Relaxed crystal structures

Ag2BeSiTe4 (I-4), relaxed in r2SCANh:
{"group": "I-4", "cell": {"a": 6.268, "c": 11.396}, "sites": [["Ag", "2a", 0, 0, 0], ["Ag", "2c", 0, 0.5, 0.25], ["Be", "2b", 0, 0, 0.5], ["Si", "2d", 0, 0.5, 0.75], ["Te", "8g", 0.2095, 0.2466, 0.6209]]}

Mg2Si2AsP3 (C2), relaxed in r2SCANh:
{"group": "C2", "cell": {"a": 11.749, "b": 5.744, "c": 5.781, "beta": 118.88}, "sites": [["Mg", "4c", 0.1289, 0, 0.8723], ["Si", "4c", 0.127, 0.5118, 0.3821], ["As", "2a", 0, 0.2941, 0], ["P", "2b", 0, 0.7168, 0.5], ["P", "4c", 0.2502, 0.2593, 0.7061]]}

Ag2BeSiTe4 (I-42m), relaxed in r2SCANh:
{"group": "I-42m", "cell": {"a": 5.852, "c": 13.143}, "sites": [["Ag", "4d", 0, 0.5, 0.25], ["Be", "2a", 0, 0, 0], ["Si", "2b", 0, 0, 0.5], ["Te", "8i", 0.2468, 0.2468, 0.1102]]}
